Relaxed crystal structures

LuYO2(O2) (Cm), relaxed in HSE06:
{"group": "Cm", "cell": {"a": 6.78, "b": 3.641, "c": 6.115, "beta": 95.85}, "sites": [["Lu", "2a", 0, 0, 0], ["Y", "2a", 0.362, 0, 0.4564], ["O", "2a", 0.0339, 0, 0.3694], ["O", "2a", 0.3269, 0, 0.0793], ["O", "2a", 0.5881, 0, 0.7805], ["O", "2a", 0.7733, 0, 0.6827]]}

LuYO2(O2) (P3m1), relaxed in HSE06:
{"group": "P3m1", "cell": {"a": 3.659, "c": 6.845}, "sites": [["Lu", "1b", "1/3", "2/3", 0.276], ["Y", "1c", "2/3", "1/3", 0.6966], ["O", "1b", "1/3", "2/3", 0.6027], ["O", "1c", "2/3", "1/3", 0.3603], ["O", "1a", 0, 0, 0.0918], ["O", "1a", 0, 0, 0.8792]]}

CaY2Te4 (C2/m), relaxed in HSE06:
{"group": "C2/m", "cell": {"a": 14.996, "b": 4.399, "c": 7.591, "beta": 100.39}, "sites": [["Ca", "2a", 0, 0, 0], ["Y", "4i", 0.2486, 0, 0.7433], ["Te", "4i", 0.1327, 0, 0.3712], ["Te", "4i", 0.6294, 0, 0.8782]]}
